Relaxed structures from a DFT study of these cases:
- a 2-atom Ag cluster on 4H-SiC(0001), with one H on each top Si atom
- a single Ag adatom on 4H-SiC(0001), with one H on each top Si atom
- a 3-atom Ag cluster on 4H-SiC(0001), with one H on each top Si atom
- a 4-atom Ag cluster on 4H-SiC(0001), with one H on each top Si atom
- a 5-atom Ag cluster on 4H-SiC(0001), with one H on each top Si atom
- a 6-atom Ag cluster on 4H-SiC(0001), with one H on each top Si atom

They can include metastable forms and reference structures, such as a clean host or a free molecule. Learned potentials proposed many of the starting structures, and made any amorphous part.

A slab (Ag2C48H24Si48), relaxed in r2SCAN+rVV10 with the first 36 atoms held:
122
Lattice="10.6518 0 0 -5.3259 9.2248 0 0 0 29.3" pbc="T T F"
H 0 0 2
H 5.326 0 2
H 2.663 1.537 2
H 7.989 1.537 2
H 0 3.075 2
H 5.326 3.075 2
H -2.663 4.612 2
H 2.663 4.612 2
H 0 6.15 2
H 5.326 6.15 2
H -2.663 7.687 2
H 2.663 7.687 2
C 0 0 3.098
C 5.326 0 3.098
C 2.663 1.537 3.098
C 7.989 1.537 3.098
C 0 3.075 3.098
C 5.326 3.075 3.098
C -2.663 4.612 3.098
C 2.663 4.612 3.098
C 0 6.15 3.098
C 5.326 6.15 3.098
C -2.663 7.687 3.098
C 2.663 7.687 3.098
Si 3.551 0 3.729
Si 8.876 0 3.729
Si 0.888 1.537 3.729
Si 6.214 1.537 3.729
Si -1.775 3.075 3.729
Si 3.551 3.075 3.729
Si 0.888 4.612 3.729
Si 6.214 4.612 3.729
Si -1.775 6.15 3.729
Si 3.551 6.15 3.729
Si -4.438 7.687 3.729
Si 0.888 7.687 3.729
C 8.876 -0.001 5.616
C 0.888 1.537 5.616
C 6.213 1.537 5.616
C -1.776 3.074 5.616
C 3.551 3.075 5.616
C 0.888 4.612 5.616
C 6.214 4.612 5.617
C -1.775 6.149 5.617
C 3.551 6.15 5.617
C -4.438 7.686 5.616
C 0.888 7.687 5.617
C -1.775 9.224 5.616
Si 2.663 1.536 6.243
Si 7.987 1.536 6.244
Si -0.001 3.074 6.243
Si 5.325 3.074 6.246
Si 2.663 4.612 6.245
Si 7.989 4.611 6.246
Si 0 6.148 6.246
Si 5.326 6.149 6.246
Si -2.663 7.685 6.245
Si 2.662 7.686 6.246
Si -0.001 9.223 6.246
Si 5.325 9.223 6.243
C 2.663 1.535 8.126
C 7.986 1.535 8.127
C -0.001 3.074 8.126
C 5.325 3.073 8.129
C 2.663 4.612 8.127
C 7.988 4.61 8.13
C 0 6.148 8.13
C 5.325 6.148 8.13
C -2.663 7.684 8.127
C 2.662 7.685 8.13
C -0.001 9.222 8.129
C 5.325 9.222 8.126
Si 4.438 1.535 8.764
Si 9.761 1.535 8.755
Si 1.775 3.074 8.757
Si 7.1 3.072 8.765
Si -0.889 4.61 8.764
Si 4.437 4.61 8.765
Si 1.774 6.147 8.765
Si 7.1 6.147 8.765
Si -0.889 7.684 8.765
Si 4.437 7.684 8.764
Si -3.551 9.221 8.757
Si 1.774 9.222 8.765
C 9.762 1.536 10.644
C 1.775 3.074 10.647
C -3.551 9.222 10.647
C 4.437 1.536 10.658
C 7.101 3.072 10.657
C -0.888 4.61 10.659
C 4.437 4.611 10.657
C 1.775 6.148 10.657
C 7.101 6.148 10.657
C -0.889 7.685 10.657
C 4.438 7.686 10.659
C 1.774 9.223 10.657
Si 0.002 0.004 11.253
Si 2.659 1.536 11.258
Si 7.989 1.536 11.274
Si 0.002 3.069 11.253
Si 5.325 3.074 11.277
Si 2.662 4.611 11.275
Si 7.987 4.611 11.277
Si 0.001 6.149 11.278
Si 5.327 6.148 11.277
Si -2.664 7.686 11.275
Si 2.661 7.687 11.277
Si 0 9.223 11.277
H 0.021 0.046 12.77
H 2.612 1.535 12.768
H 8.007 1.536 12.764
H 0.021 3.025 12.769
H 5.325 3.074 12.766
H 2.655 4.598 12.765
H 7.987 4.61 12.766
H 0.001 6.149 12.766
H 5.327 6.148 12.766
H -2.671 7.699 12.764
H 2.662 7.687 12.766
H -0.001 9.223 12.766
Ag 0.812 1.524 14.085
Ag 0.97 1.542 16.619

A slab (Ag2C48H24Si48), relaxed in r2SCAN+rVV10 with the first 36 atoms held:
122
Lattice="10.6518 0 0 -5.3259 9.2248 0 0 0 29.3" pbc="T T F"
H 0 0 2
H 5.326 0 2
H 2.663 1.537 2
H 7.989 1.537 2
H 0 3.075 2
H 5.326 3.075 2
H -2.663 4.612 2
H 2.663 4.612 2
H 0 6.15 2
H 5.326 6.15 2
H -2.663 7.687 2
H 2.663 7.687 2
C 0 0 3.098
C 5.326 0 3.098
C 2.663 1.537 3.098
C 7.989 1.537 3.098
C 0 3.075 3.098
C 5.326 3.075 3.098
C -2.663 4.612 3.098
C 2.663 4.612 3.098
C 0 6.15 3.098
C 5.326 6.15 3.098
C -2.663 7.687 3.098
C 2.663 7.687 3.098
Si 3.551 0 3.729
Si 8.876 0 3.729
Si 0.888 1.537 3.729
Si 6.214 1.537 3.729
Si -1.775 3.075 3.729
Si 3.551 3.075 3.729
Si 0.888 4.612 3.729
Si 6.214 4.612 3.729
Si -1.775 6.15 3.729
Si 3.551 6.15 3.729
Si -4.438 7.687 3.729
Si 0.888 7.687 3.729
C 3.551 -0.001 5.617
C 8.876 0 5.617
C 0.887 1.537 5.617
C 6.214 1.537 5.616
C -1.776 3.074 5.617
C 3.551 3.075 5.616
C 0.887 4.612 5.617
C 6.214 4.612 5.616
C -1.775 6.149 5.617
C 3.551 6.15 5.617
C -4.438 7.687 5.617
C 0.888 7.686 5.617
Si 2.662 1.536 6.244
Si 7.988 1.536 6.246
Si -0.001 3.074 6.245
Si 5.326 3.074 6.243
Si 2.662 4.612 6.244
Si 7.989 4.611 6.246
Si 0 6.148 6.246
Si 5.326 6.149 6.245
Si -2.663 7.686 6.246
Si 2.663 7.686 6.246
Si -5.326 9.224 6.245
Si 0 9.223 6.245
C 2.662 1.535 8.126
C 7.988 1.536 8.13
C -0.002 3.073 8.128
C 5.326 3.073 8.126
C 2.662 4.611 8.126
C 7.988 4.611 8.13
C -0.001 6.148 8.129
C 5.326 6.149 8.128
C -2.663 7.685 8.129
C 2.662 7.686 8.129
C 0 9.222 8.127
C 5.325 9.223 8.129
Si 4.438 1.534 8.756
Si 9.763 1.535 8.766
Si 1.773 3.073 8.759
Si 7.101 3.073 8.763
Si -0.889 4.61 8.766
Si 4.438 4.612 8.757
Si 1.774 6.148 8.764
Si 7.101 6.148 8.765
Si -0.889 7.685 8.766
Si 4.437 7.686 8.765
Si -3.552 9.222 8.764
Si 1.774 9.222 8.765
C 4.438 1.535 10.646
C 1.775 3.073 10.65
C 4.439 4.613 10.646
C 9.763 1.537 10.658
C 7.1 3.074 10.659
C -0.888 4.61 10.657
C 1.775 6.149 10.657
C 7.101 6.148 10.656
C -0.888 7.686 10.658
C 4.437 7.686 10.657
C -3.551 9.223 10.658
C 1.774 9.223 10.657
Si 5.32 3.074 11.247
Si 5.325 -0.001 11.275
Si 10.651 0 11.278
Si 2.664 1.538 11.261
Si 7.989 1.535 11.278
Si 0.001 3.074 11.277
Si -2.663 4.613 11.278
Si 2.664 4.61 11.261
Si -0.001 6.148 11.278
Si 5.326 6.149 11.274
Si -2.662 7.686 11.277
Si 2.663 7.687 11.277
H 0.001 0.002 12.767
H 5.315 0.018 12.765
H 7.986 1.537 12.767
H 2.694 1.568 12.768
H 0.013 3.074 12.766
H 5.295 3.072 12.773
H 2.694 4.579 12.768
H 7.986 4.61 12.767
H 0.002 6.147 12.767
H 5.319 6.135 12.764
H -2.663 7.686 12.766
H 2.662 7.685 12.766
Ag 3.783 3.075 14.081
Ag 3.193 3.115 16.548

A slab (Ag2C48H24Si48), relaxed in PBEsol with the first 36 atoms held:
122
Lattice="10.6518 0 0 -5.3259 9.2248 0 0 0 29.3" pbc="T T F"
H 0 0 2
H 5.326 0 2
H 2.663 1.537 2
H 7.989 1.537 2
H 0 3.075 2
H 5.326 3.075 2
H -2.663 4.612 2
H 2.663 4.612 2
H 0 6.15 2
H 5.326 6.15 2
H -2.663 7.687 2
H 2.663 7.687 2
C 0 0 3.098
C 5.326 0 3.098
C 2.663 1.537 3.098
C 7.989 1.537 3.098
C 0 3.075 3.098
C 5.326 3.075 3.098
C -2.663 4.612 3.098
C 2.663 4.612 3.098
C 0 6.15 3.098
C 5.326 6.15 3.098
C -2.663 7.687 3.098
C 2.663 7.687 3.098
Si 3.551 0 3.729
Si 8.876 0 3.729
Si 0.888 1.537 3.729
Si 6.214 1.537 3.729
Si -1.775 3.075 3.729
Si 3.551 3.075 3.729
Si 0.888 4.612 3.729
Si 6.214 4.612 3.729
Si -1.775 6.15 3.729
Si 3.551 6.15 3.729
Si -4.438 7.687 3.729
Si 0.888 7.687 3.729
C 3.551 -0.001 5.617
C 8.876 0 5.617
C 0.888 1.537 5.617
C 6.213 1.537 5.617
C -1.776 3.075 5.617
C 3.551 3.075 5.617
C 0.888 4.613 5.617
C 6.214 4.612 5.619
C -1.774 6.149 5.617
C 3.551 6.151 5.617
C -4.438 7.687 5.617
C 0.888 7.687 5.619
Si 5.326 0 6.248
Si 2.664 1.537 6.245
Si 7.987 1.537 6.246
Si 0 3.075 6.245
Si 5.326 3.075 6.248
Si -2.662 4.612 6.248
Si 2.664 4.614 6.246
Si 0 6.149 6.248
Si 5.326 6.15 6.248
Si -2.662 7.686 6.246
Si 2.664 7.687 6.249
Si -5.326 9.224 6.245
C 5.325 0 8.134
C 2.664 1.537 8.129
C 7.986 1.537 8.13
C 0 3.075 8.129
C 5.325 3.075 8.134
C -2.662 4.612 8.134
C 2.664 4.614 8.13
C 0.001 6.149 8.134
C 5.327 6.15 8.134
C -2.662 7.685 8.13
C 2.664 7.688 8.134
C -5.326 9.224 8.129
Si 7.101 0 8.77
Si 4.438 1.537 8.77
Si 9.762 1.537 8.758
Si 1.777 3.077 8.758
Si 7.101 3.075 8.77
Si -0.887 4.612 8.77
Si 4.439 4.613 8.77
Si -3.55 6.149 8.77
Si 1.776 6.15 8.77
Si -0.887 7.686 8.77
Si 4.439 7.688 8.77
Si -3.549 9.223 8.758
C 9.761 1.537 10.647
C 1.777 3.077 10.648
C -3.549 9.222 10.648
C 7.101 0 10.662
C 4.437 1.537 10.668
C 7.101 3.074 10.662
C -0.886 4.61 10.669
C 4.438 4.613 10.662
C -3.549 6.149 10.662
C 1.776 6.15 10.662
C -0.888 7.686 10.662
C 4.44 7.689 10.669
Si 0.005 0.009 11.26
Si 2.654 1.537 11.261
Si 7.989 1.537 11.28
Si 0.005 3.066 11.26
Si 5.326 3.077 11.284
Si 2.663 4.612 11.28
Si 7.987 4.611 11.285
Si 5.328 6.149 11.285
Si 0.002 6.15 11.285
Si -2.663 7.687 11.28
Si 2.662 7.688 11.285
Si 0 9.222 11.284
H 0.041 0.076 12.8
H 2.582 1.537 12.797
H 8.005 1.537 12.782
H 0.04 2.999 12.799
H 5.327 3.078 12.786
H 2.654 4.597 12.783
H 7.985 4.611 12.787
H 5.329 6.147 12.787
H 0.003 6.152 12.787
H -2.671 7.702 12.783
H 2.659 7.688 12.787
H 0.001 9.221 12.786
Ag 0.868 1.535 13.977
Ag 0.922 1.55 16.512

A slab (Ag2C48H24Si48), relaxed in rev-vdW-DF2 with the first 36 atoms held:
122
Lattice="10.6518 0 0 -5.3259 9.2248 0 0 0 29.3" pbc="T T F"
H 0 0 2
H 5.326 0 2
H 2.663 1.537 2
H 7.989 1.537 2
H 0 3.075 2
H 5.326 3.075 2
H -2.663 4.612 2
H 2.663 4.612 2
H 0 6.15 2
H 5.326 6.15 2
H -2.663 7.687 2
H 2.663 7.687 2
C 0 0 3.098
C 5.326 0 3.098
C 2.663 1.537 3.098
C 7.989 1.537 3.098
C 0 3.075 3.098
C 5.326 3.075 3.098
C -2.663 4.612 3.098
C 2.663 4.612 3.098
C 0 6.15 3.098
C 5.326 6.15 3.098
C -2.663 7.687 3.098
C 2.663 7.687 3.098
Si 3.551 0 3.729
Si 8.876 0 3.729
Si 0.888 1.537 3.729
Si 6.214 1.537 3.729
Si -1.775 3.075 3.729
Si 3.551 3.075 3.729
Si 0.888 4.612 3.729
Si 6.214 4.612 3.729
Si -1.775 6.15 3.729
Si 3.551 6.15 3.729
Si -4.438 7.687 3.729
Si 0.888 7.687 3.729
C 3.551 -0.001 5.624
C 8.876 0 5.624
C 0.888 1.537 5.624
C 6.213 1.537 5.624
C -1.775 3.075 5.624
C 3.551 3.075 5.624
C 0.888 4.613 5.624
C 6.214 4.612 5.625
C -1.775 6.149 5.624
C 3.551 6.15 5.624
C -4.438 7.687 5.624
C 0.888 7.687 5.625
Si 0 -0.001 6.258
Si 5.326 0 6.26
Si 2.664 1.538 6.258
Si 7.988 1.537 6.259
Si 0 3.075 6.258
Si 5.326 3.075 6.26
Si -2.663 4.612 6.26
Si 2.664 4.613 6.259
Si 0.001 6.15 6.26
Si 5.327 6.15 6.26
Si -2.662 7.686 6.259
Si 2.663 7.687 6.26
C 0 -0.001 8.147
C 2.664 1.538 8.148
C 7.987 1.537 8.148
C 0 3.075 8.147
C 2.664 4.614 8.149
C -2.662 7.686 8.149
C 5.326 0 8.151
C 5.326 3.075 8.151
C -2.663 4.612 8.151
C 0.001 6.15 8.151
C 5.327 6.15 8.151
C 2.663 7.688 8.151
Si 7.101 0 8.792
Si 4.439 1.538 8.79
Si 9.763 1.538 8.783
Si 1.777 3.076 8.784
Si 7.101 3.075 8.792
Si -0.887 4.613 8.791
Si 4.439 4.613 8.792
Si -3.55 6.15 8.792
Si 1.776 6.15 8.792
Si -0.887 7.687 8.792
Si 4.439 7.687 8.791
Si -3.549 9.223 8.784
C 1.777 -0.001 10.681
C 7.101 0 10.691
C 4.439 1.537 10.692
C 9.763 1.538 10.679
C 1.777 3.076 10.681
C 7.101 3.075 10.691
C -0.887 4.612 10.694
C 4.439 4.613 10.691
C -3.55 6.15 10.691
C 1.776 6.15 10.691
C -0.887 7.687 10.691
C 4.439 7.688 10.694
Si 0.003 0.005 11.296
Si 5.326 -0.001 11.319
Si 2.66 1.538 11.301
Si 7.989 1.537 11.315
Si 0.003 3.07 11.297
Si 5.326 3.076 11.319
Si 2.663 4.612 11.317
Si 7.988 4.612 11.319
Si 5.327 6.149 11.319
Si 0.001 6.15 11.319
Si -2.663 7.687 11.317
Si 2.662 7.688 11.319
H 5.325 0 12.818
H 0.027 0.055 12.82
H 2.608 1.537 12.819
H 8.003 1.538 12.815
H 0.027 3.019 12.82
H 5.324 3.074 12.818
H -2.662 4.611 12.818
H 2.657 4.601 12.816
H 0.001 6.148 12.818
H 5.327 6.152 12.818
H -2.669 7.698 12.816
H 2.664 7.689 12.818
Ag 0.812 1.524 14.231
Ag 0.982 1.544 16.793

A slab (Ag3C48H24Si48, net moment 1 μB), relaxed in r2SCAN+rVV10 with the first 36 atoms held:
123
Lattice="10.6518 0 0 -5.3259 9.2248 0 0 0 29.3" pbc="T T F"
H 0 0 2
H 5.326 0 2
H 2.663 1.537 2
H 7.989 1.537 2
H 0 3.075 2
H 5.326 3.075 2
H -2.663 4.612 2
H 2.663 4.612 2
H 0 6.15 2
H 5.326 6.15 2
H -2.663 7.687 2
H 2.663 7.687 2
C 0 0 3.098
C 5.326 0 3.098
C 2.663 1.537 3.098
C 7.989 1.537 3.098
C 0 3.075 3.098
C 5.326 3.075 3.098
C -2.663 4.612 3.098
C 2.663 4.612 3.098
C 0 6.15 3.098
C 5.326 6.15 3.098
C -2.663 7.687 3.098
C 2.663 7.687 3.098
Si 3.551 0 3.729
Si 8.876 0 3.729
Si 0.888 1.537 3.729
Si 6.214 1.537 3.729
Si -1.775 3.075 3.729
Si 3.551 3.075 3.729
Si 0.888 4.612 3.729
Si 6.214 4.612 3.729
Si -1.775 6.15 3.729
Si 3.551 6.15 3.729
Si -4.438 7.687 3.729
Si 0.888 7.687 3.729
C 3.551 -0.001 5.617
C 8.876 0 5.617
C 0.887 1.537 5.617
C 6.214 1.536 5.617
C -1.776 3.074 5.618
C 3.552 3.074 5.617
C 0.888 4.611 5.617
C 6.214 4.612 5.617
C -1.775 6.149 5.617
C 3.551 6.15 5.617
C -4.438 7.688 5.617
C 0.887 7.686 5.617
Si 10.65 -0.001 6.245
Si 2.662 1.536 6.244
Si 7.988 1.536 6.247
Si -0.001 3.073 6.246
Si 5.327 3.074 6.244
Si -2.663 4.611 6.247
Si 2.663 4.611 6.245
Si -0.001 6.147 6.245
Si 5.326 6.149 6.245
Si -2.663 7.685 6.245
Si 2.662 7.686 6.245
Si 0 9.222 6.245
C 2.662 1.535 8.128
C 7.987 1.535 8.133
C 0 3.072 8.131
C 5.326 3.074 8.128
C 2.663 4.611 8.129
C 7.988 4.61 8.132
C -0.002 6.147 8.129
C 5.326 6.149 8.129
C -2.664 7.684 8.128
C 2.662 7.686 8.128
C -0.001 9.22 8.128
C 5.323 9.223 8.128
Si 4.439 1.534 8.757
Si 9.763 1.535 8.767
Si 1.775 3.073 8.763
Si 7.1 3.072 8.767
Si -0.889 4.609 8.765
Si 4.439 4.61 8.762
Si 1.773 6.148 8.761
Si 7.1 6.147 8.765
Si -0.89 7.683 8.765
Si 4.436 7.684 8.764
Si -3.554 9.22 8.758
Si 1.774 9.221 8.765
C 4.442 1.533 10.646
C 1.771 6.151 10.65
C -3.555 9.218 10.645
C 9.764 1.536 10.662
C 1.776 3.072 10.659
C 7.099 3.072 10.665
C -0.889 4.609 10.659
C 4.439 4.61 10.656
C 7.1 6.147 10.659
C -0.89 7.684 10.66
C 4.436 7.684 10.655
C 1.774 9.222 10.66
Si 2.666 1.527 11.252
Si 7.988 1.534 11.278
Si 0.001 3.073 11.271
Si 5.32 3.071 11.268
Si 2.662 4.617 11.267
Si 7.987 4.612 11.276
Si 0.001 6.148 11.273
Si 5.324 6.149 11.276
Si -2.667 7.688 11.275
Si 2.663 7.684 11.275
Si -0.002 9.223 11.272
Si 5.326 9.22 11.276
H 2.687 1.485 12.749
H 5.314 0.013 12.766
H 7.991 1.536 12.77
H 0.009 3.083 12.78
H 5.278 3.06 12.777
H -2.66 4.612 12.768
H 2.665 4.627 12.762
H 0.005 6.141 12.766
H 5.323 6.145 12.767
H -2.675 7.707 12.77
H 2.661 7.68 12.766
H -5.308 9.221 12.771
Ag 3.511 2.931 14.567
Ag 1.901 0.613 14.943
Ag 0.962 3.061 15.043

A slab (Ag3C48H24Si48, net moment 1 μB), relaxed in r2SCAN+rVV10 with the first 36 atoms held:
123
Lattice="10.6518 0 0 -5.3259 9.2248 0 0 0 29.3" pbc="T T F"
H 0 0 2
H 5.326 0 2
H 2.663 1.537 2
H 7.989 1.537 2
H 0 3.075 2
H 5.326 3.075 2
H -2.663 4.612 2
H 2.663 4.612 2
H 0 6.15 2
H 5.326 6.15 2
H -2.663 7.687 2
H 2.663 7.687 2
C 0 0 3.098
C 5.326 0 3.098
C 2.663 1.537 3.098
C 7.989 1.537 3.098
C 0 3.075 3.098
C 5.326 3.075 3.098
C -2.663 4.612 3.098
C 2.663 4.612 3.098
C 0 6.15 3.098
C 5.326 6.15 3.098
C -2.663 7.687 3.098
C 2.663 7.687 3.098
Si 3.551 0 3.729
Si 8.876 0 3.729
Si 0.888 1.537 3.729
Si 6.214 1.537 3.729
Si -1.775 3.075 3.729
Si 3.551 3.075 3.729
Si 0.888 4.612 3.729
Si 6.214 4.612 3.729
Si -1.775 6.15 3.729
Si 3.551 6.15 3.729
Si -4.438 7.687 3.729
Si 0.888 7.687 3.729
C 8.877 0.001 5.618
C 0.887 1.537 5.617
C 6.213 1.537 5.616
C -1.775 3.075 5.617
C 3.551 3.075 5.616
C 0.888 4.612 5.616
C 6.213 4.613 5.617
C -1.774 6.149 5.618
C 3.551 6.15 5.617
C -4.437 7.688 5.617
C 0.888 7.686 5.617
C -1.775 9.223 5.617
Si 0 -0.001 6.245
Si 5.327 -0.001 6.244
Si 2.664 1.538 6.242
Si 7.988 1.538 6.245
Si 0 3.075 6.245
Si 5.327 3.075 6.242
Si -2.663 4.612 6.246
Si 2.663 4.613 6.242
Si 0.001 6.149 6.246
Si 5.327 6.152 6.245
Si -2.663 7.686 6.245
Si 2.664 7.688 6.246
C 0.001 0.001 8.131
C 2.663 1.536 8.126
C 7.989 1.538 8.131
C -0.001 3.075 8.129
C 5.327 3.075 8.126
C -2.663 4.612 8.131
C 2.663 4.614 8.126
C 0.001 6.149 8.131
C 5.328 6.152 8.128
C -2.662 7.687 8.131
C 2.664 7.687 8.131
C 0.002 9.223 8.127
Si 4.44 1.535 8.75
Si 1.776 0 8.762
Si 7.102 0 8.764
Si -0.887 1.538 8.765
Si 1.774 3.075 8.751
Si 7.102 3.076 8.762
Si -0.888 4.612 8.764
Si 4.44 4.616 8.751
Si -3.55 6.15 8.763
Si 1.776 6.152 8.763
Si -0.885 7.688 8.765
Si 4.439 7.688 8.763
C 4.44 1.536 10.643
C 1.774 3.076 10.645
C 4.44 4.616 10.642
C 1.777 0.001 10.661
C 7.103 0.001 10.658
C -0.887 1.54 10.659
C 7.102 3.075 10.663
C -0.886 4.613 10.658
C -3.549 6.152 10.658
C 1.777 6.15 10.662
C -0.885 7.688 10.658
C 4.441 7.689 10.658
Si 2.666 1.542 11.241
Si 5.32 3.077 11.236
Si 2.668 4.609 11.244
Si -0.001 0.002 11.279
Si 5.328 0 11.274
Si 7.991 1.536 11.28
Si 0 3.076 11.276
Si -2.661 4.615 11.278
Si -0.001 6.15 11.28
Si 5.328 6.152 11.27
Si -2.659 7.687 11.278
Si 2.666 7.69 11.277
H 0 0 12.768
H 5.318 0.021 12.765
H 7.988 1.536 12.77
H 2.69 1.577 12.761
H 0.02 3.078 12.767
H 5.271 3.073 12.767
H -2.663 4.615 12.768
H 2.698 4.556 12.767
H 0 6.149 12.769
H 5.315 6.13 12.762
H -2.661 7.688 12.768
H 2.667 7.689 12.767
Ag 3.62 3.039 13.95
Ag 4.588 2.116 16.211
Ag 2.309 3.6 16.16

A slab (Ag3C48H24Si48, net moment 0.9 μB), relaxed in r2SCAN+rVV10 with the first 36 atoms held:
123
Lattice="10.6518 0 0 -5.3259 9.2248 0 0 0 29.3" pbc="T T F"
H 0 0 2
H 5.326 0 2
H 2.663 1.537 2
H 7.989 1.537 2
H 0 3.075 2
H 5.326 3.075 2
H -2.663 4.612 2
H 2.663 4.612 2
H 0 6.15 2
H 5.326 6.15 2
H -2.663 7.687 2
H 2.663 7.687 2
C 0 0 3.098
C 5.326 0 3.098
C 2.663 1.537 3.098
C 7.989 1.537 3.098
C 0 3.075 3.098
C 5.326 3.075 3.098
C -2.663 4.612 3.098
C 2.663 4.612 3.098
C 0 6.15 3.098
C 5.326 6.15 3.098
C -2.663 7.687 3.098
C 2.663 7.687 3.098
Si 3.551 0 3.729
Si 8.876 0 3.729
Si 0.888 1.537 3.729
Si 6.214 1.537 3.729
Si -1.775 3.075 3.729
Si 3.551 3.075 3.729
Si 0.888 4.612 3.729
Si 6.214 4.612 3.729
Si -1.775 6.15 3.729
Si 3.551 6.15 3.729
Si -4.438 7.687 3.729
Si 0.888 7.687 3.729
C 3.551 0 5.618
C 8.877 0 5.617
C 0.888 1.538 5.617
C 6.214 1.537 5.617
C -1.775 3.075 5.617
C 3.551 3.075 5.617
C 0.888 4.612 5.617
C 6.214 4.613 5.617
C -1.775 6.15 5.617
C 3.551 6.15 5.617
C -4.438 7.687 5.617
C 0.888 7.687 5.617
Si 0 0 6.244
Si 5.327 0 6.245
Si 2.663 1.538 6.244
Si 7.988 1.538 6.245
Si 0 3.075 6.244
Si 5.328 3.075 6.243
Si -2.663 4.612 6.245
Si 2.663 4.613 6.243
Si 0.001 6.15 6.245
Si 5.327 6.151 6.244
Si -2.663 7.687 6.245
Si 2.663 7.688 6.245
C 0 -0.001 8.128
C 2.663 1.538 8.129
C 7.988 1.536 8.13
C -0.002 3.075 8.13
C 5.327 3.074 8.128
C -2.663 4.612 8.13
C 2.663 4.612 8.127
C 0 6.149 8.131
C 5.327 6.151 8.128
C -2.662 7.686 8.13
C 2.664 7.687 8.131
C 0 9.224 8.131
Si 4.439 1.536 8.758
Si 9.762 1.535 8.76
Si 1.775 3.075 8.754
Si 7.103 3.075 8.759
Si -0.89 4.614 8.762
Si 4.439 4.613 8.754
Si -3.549 6.149 8.763
Si 1.776 6.151 8.759
Si -0.888 7.686 8.765
Si 4.438 7.687 8.763
Si -3.551 9.222 8.757
Si 1.776 9.224 8.764
C 4.439 4.613 10.647
C 4.438 1.535 10.657
C 9.762 1.532 10.656
C 1.774 3.074 10.653
C 7.102 3.074 10.659
C -0.89 4.613 10.661
C -3.551 6.148 10.658
C 1.775 6.149 10.657
C -0.887 7.686 10.66
C 4.438 7.685 10.659
C -3.553 9.219 10.651
C 1.775 9.223 10.659
Si 2.658 1.53 11.25
Si -0.004 3.07 11.247
Si 5.324 3.075 11.245
Si 7.987 1.534 11.277
Si 2.667 4.614 11.254
Si 7.987 4.613 11.278
Si 0.001 6.15 11.278
Si 5.327 6.148 11.274
Si -2.663 7.685 11.275
Si 2.664 7.686 11.277
Si 0.001 9.222 11.278
Si 5.326 9.221 11.273
H 0.007 0.008 12.767
H 5.325 0.006 12.769
H 2.631 1.54 12.762
H 7.993 1.54 12.768
H 0.01 3.043 12.782
H 5.298 3.101 12.784
H 2.701 4.591 12.765
H 7.986 4.609 12.769
H 0.002 6.15 12.768
H 5.318 6.128 12.766
H -2.668 7.695 12.766
H 2.662 7.682 12.768
Ag 3.933 3.357 14.228
Ag 1.232 2.506 14.303
Ag 2.643 2.95 16.458

A slab (Ag3C48H24Si48, net moment 0.9 μB), relaxed in r2SCAN+rVV10 with the first 36 atoms held:
123
Lattice="10.6518 0 0 -5.3259 9.2248 0 0 0 29.3" pbc="T T F"
H 0 0 2
H 5.326 0 2
H 2.663 1.537 2
H 7.989 1.537 2
H 0 3.075 2
H 5.326 3.075 2
H -2.663 4.612 2
H 2.663 4.612 2
H 0 6.15 2
H 5.326 6.15 2
H -2.663 7.687 2
H 2.663 7.687 2
C 0 0 3.098
C 5.326 0 3.098
C 2.663 1.537 3.098
C 7.989 1.537 3.098
C 0 3.075 3.098
C 5.326 3.075 3.098
C -2.663 4.612 3.098
C 2.663 4.612 3.098
C 0 6.15 3.098
C 5.326 6.15 3.098
C -2.663 7.687 3.098
C 2.663 7.687 3.098
Si 3.551 0 3.729
Si 8.876 0 3.729
Si 0.888 1.537 3.729
Si 6.214 1.537 3.729
Si -1.775 3.075 3.729
Si 3.551 3.075 3.729
Si 0.888 4.612 3.729
Si 6.214 4.612 3.729
Si -1.775 6.15 3.729
Si 3.551 6.15 3.729
Si -4.438 7.687 3.729
Si 0.888 7.687 3.729
C 3.551 0 5.617
C 8.876 -0.001 5.617
C 0.888 1.537 5.617
C 6.214 1.538 5.617
C -1.775 3.075 5.617
C 3.551 3.075 5.617
C 0.888 4.613 5.617
C 6.214 4.612 5.617
C -1.775 6.149 5.617
C 3.551 6.15 5.618
C -4.438 7.688 5.617
C 0.888 7.687 5.617
Si 0 0.001 6.243
Si 5.327 0 6.245
Si 2.663 1.539 6.244
Si 7.99 1.536 6.245
Si 0.001 3.074 6.245
Si 5.326 3.075 6.244
Si -2.662 4.612 6.244
Si 2.663 4.612 6.245
Si 5.327 6.149 6.244
Si 0 6.151 6.245
Si -2.662 7.687 6.243
Si 2.663 7.688 6.245
C 0 0 8.128
C 5.326 0.001 8.13
C 2.664 1.538 8.129
C 7.989 1.536 8.129
C 0.001 3.074 8.129
C 5.326 3.074 8.129
C -2.661 4.61 8.13
C 2.662 4.613 8.13
C 5.326 6.149 8.129
C 0 6.15 8.13
C -2.662 7.687 8.128
C 2.663 7.687 8.131
Si 1.777 0 8.755
Si 7.101 0 8.762
Si -0.889 1.539 8.757
Si 4.439 1.537 8.763
Si 1.775 3.076 8.762
Si 7.101 3.071 8.759
Si -0.884 4.611 8.76
Si 4.437 4.611 8.757
Si 1.776 6.149 8.765
Si -3.55 6.15 8.753
Si -0.886 7.688 8.758
Si 4.438 7.686 8.758
C 1.776 0 10.65
C 7.101 -0.001 10.658
C -0.889 1.539 10.656
C 4.437 1.536 10.659
C 1.775 3.074 10.657
C 7.099 3.07 10.656
C -0.884 4.611 10.658
C 4.437 4.608 10.653
C -3.549 6.148 10.652
C 1.776 6.15 10.661
C -0.886 7.687 10.655
C 4.438 7.685 10.656
Si 0.001 -0.001 11.24
Si 7.99 4.607 11.242
Si 5.326 -0.001 11.275
Si 2.662 1.538 11.274
Si 7.988 1.534 11.275
Si 0.003 3.073 11.275
Si 5.324 3.073 11.274
Si 2.662 4.611 11.275
Si 5.324 6.143 11.253
Si 0.001 6.15 11.276
Si -2.661 7.689 11.255
Si 2.662 7.687 11.277
H 2.651 1.525 12.766
H 7.992 1.539 12.766
H -0.001 3.071 12.766
H 5.329 3.082 12.767
H 2.67 4.61 12.765
H 7.973 4.605 12.78
H 5.347 6.136 12.762
H -0.008 6.15 12.767
H -2.687 7.692 12.761
H 2.674 7.69 12.768
H -5.308 9.221 12.783
H -0.002 9.22 12.766
Ag 7.1 5.535 14.301
Ag -4.558 8.194 14.285
Ag 6.608 6.882 16.478
